Relaxed surfaces of ZnTiO3 (R-3)

Miller indices refer to the conventional cell with roughly a = 5.1 Å, c = 14.1 Å. A slab's termination, or an adsorbate's site, needn't be the most stable one. Unless it was free, the lattice is the bulk crystal's, which may come from another functional.

A (0001) slab (12 O, 4 Ti and 4 Zn atoms), relaxed in r2SCAN:
20
Lattice="5.0711 0 0 -2.5355 4.3917 0 0 0 23.1943" pbc="T T F"
Zn 0 0 7.953
O 3.219 0.047 8.187
O 0.967 1.581 8.187
O 3.421 2.764 8.187
Ti 0 2.928 9.005
Ti 2.536 1.464 9.499
O -0.859 1.599 10.365
O 1.58 2.848 10.365
O -0.721 4.336 10.365
Zn 0 0 11.27
Zn 0 2.928 11.924
O 3.491 0.079 12.829
O 0.859 1.328 12.829
O 3.257 2.984 12.829
Ti 2.536 1.464 13.696
Ti 0 0 14.189
O 1.65 0.164 15.007
O 4.104 1.347 15.007
O 1.852 2.881 15.007
Zn 0 2.928 15.241

A (0001) slab with CO added as an adsorbate (1 C, 13 O, 4 Ti and 4 Zn atoms), relaxed in r2SCAN with the first 11 atoms held:
22
Lattice="5.0711 0 0 -2.5355 4.3917 0 0 0 23.1943" pbc="T T F"
Zn 0 0 6.703
O 3.219 0.047 6.937
O 0.967 1.581 6.937
O 3.421 2.764 6.937
Ti 0 2.928 7.755
Ti 2.536 1.464 8.249
O -0.859 1.599 9.115
O 1.58 2.848 9.115
O -0.721 4.336 9.115
Zn 0 0 10.02
Zn 0 2.928 10.674
O 3.49 0.086 11.574
O 0.861 1.321 11.573
O 3.251 2.983 11.573
Ti 2.535 1.467 12.443
Ti -0.002 0.006 12.921
O 1.844 2.888 13.743
O 1.639 0.163 13.773
O 4.104 1.351 13.753
Zn -0.017 2.94 14.163
C 0.642 2.424 16.179
O 1.292 1.926 16.95

A (0001) slab with H2O added as an adsorbate (2 H, 13 O, 4 Ti and 4 Zn atoms), relaxed in r2SCAN with the first 11 atoms held:
23
Lattice="5.0711 0 0 -2.5355 4.3917 0 0 0 23.1943" pbc="T T F"
Zn 0 0 6.703
O 3.219 0.047 6.937
O 0.967 1.581 6.937
O 3.421 2.764 6.937
Ti 0 2.928 7.755
Ti 2.536 1.464 8.249
O -0.859 1.599 9.115
O 1.58 2.848 9.115
O -0.721 4.336 9.115
Zn 0 0 10.02
Zn 0 2.928 10.674
O 3.514 0.084 11.573
O 0.858 1.319 11.572
O 3.261 2.959 11.574
Ti 2.518 1.445 12.444
Ti 2.537 4.358 12.911
O 1.653 0.12 13.705
O 1.857 2.847 13.731
O 4.111 1.29 13.858
Zn -0.005 2.887 14.221
H 3.368 0.368 15.376
O 0.593 4.005 15.964
H 1.447 3.647 16.231

A (0001) slab with H2O added as an adsorbate (2 H, 13 O, 4 Ti and 4 Zn atoms), relaxed in r2SCAN with the first 11 atoms held:
23
Lattice="5.0711 0 0 -2.5355 4.3917 0 0 0 23.1943" pbc="T T F"
Zn 0 0 6.703
O 3.219 0.047 6.937
O 0.967 1.581 6.937
O 3.421 2.764 6.937
Ti 0 2.928 7.755
Ti 2.536 1.464 8.249
O -0.859 1.599 9.115
O 1.58 2.848 9.115
O -0.721 4.336 9.115
Zn 0 0 10.02
Zn 0 2.928 10.674
O 3.501 0.085 11.571
O 0.881 1.347 11.576
O 3.24 3.001 11.574
Ti 2.564 1.457 12.448
Ti 0.035 0.02 12.908
O 1.681 0.182 13.729
O 4.147 1.373 13.7
O 1.897 2.927 13.872
Zn 0.033 2.952 14.244
H 3.009 2.89 15.337
O -1.288 2.866 15.955
H 3.792 1.951 16.259

A (0001) slab (12 O, 4 Ti and 4 Zn atoms), relaxed in HSE06+D4 with the first 11 atoms held:
20
Lattice="5.0711 0 0 -2.5355 4.3917 0 0 0 23.1943" pbc="T T F"
Zn 0 0 6.703
O 3.219 0.047 6.937
O 0.967 1.581 6.937
O 3.421 2.764 6.937
Ti 0 2.928 7.755
Ti 2.536 1.464 8.249
O -0.859 1.599 9.115
O 1.58 2.848 9.115
O -0.721 4.336 9.115
Zn 0 0 10.02
Zn 0 2.928 10.674
O 3.491 0.087 11.577
O 0.866 1.324 11.577
O 3.25 2.98 11.577
Ti 2.536 1.464 12.434
Ti 0 0 12.913
O 1.644 0.164 13.723
O 4.107 1.341 13.723
O 1.856 2.886 13.723
Zn 0 2.928 13.969

A (0001) slab with CO added as an adsorbate (1 C, 13 O, 4 Ti and 4 Zn atoms), relaxed in HSE06+D4 with the first 11 atoms held:
22
Lattice="5.0711 0 0 -2.5355 4.3917 0 0 0 23.1943" pbc="T T F"
Zn 0 0 6.703
O 3.219 0.047 6.937
O 0.967 1.581 6.937
O 3.421 2.764 6.937
Ti 0 2.928 7.755
Ti 2.536 1.464 8.249
O -0.859 1.599 9.115
O 1.58 2.848 9.115
O -0.721 4.336 9.115
Zn 0 0 10.02
Zn 0 2.928 10.674
O 3.487 0.094 11.573
O 0.864 1.317 11.573
O 3.244 2.981 11.572
Ti 2.532 1.471 12.437
Ti 5.063 0.009 12.892
O 1.627 0.174 13.742
O 4.096 1.342 13.72
O 1.849 2.894 13.709
Zn -0.023 2.942 14.088
C 0.712 2.341 16.169
O 1.373 1.849 16.927

A (0001) slab with H2O added as an adsorbate (2 H, 13 O, 4 Ti and 4 Zn atoms), relaxed in HSE06+D4 with the first 11 atoms held:
23
Lattice="5.0711 0 0 -2.5355 4.3917 0 0 0 23.1943" pbc="T T F"
Zn 0 0 6.703
O 3.219 0.047 6.937
O 0.967 1.581 6.937
O 3.421 2.764 6.937
Ti 0 2.928 7.755
Ti 2.536 1.464 8.249
O -0.859 1.599 9.115
O 1.58 2.848 9.115
O -0.721 4.336 9.115
Zn 0 0 10.02
Zn 0 2.928 10.674
O 3.515 0.094 11.573
O 0.865 1.313 11.572
O 3.253 2.955 11.572
Ti 2.517 1.445 12.438
Ti 2.538 4.356 12.882
O 1.646 0.123 13.673
O 1.862 2.849 13.697
O 4.111 1.283 13.826
Zn -0.005 2.888 14.191
H 3.396 0.379 15.323
O 0.609 4.028 15.918
H 1.452 3.663 16.198
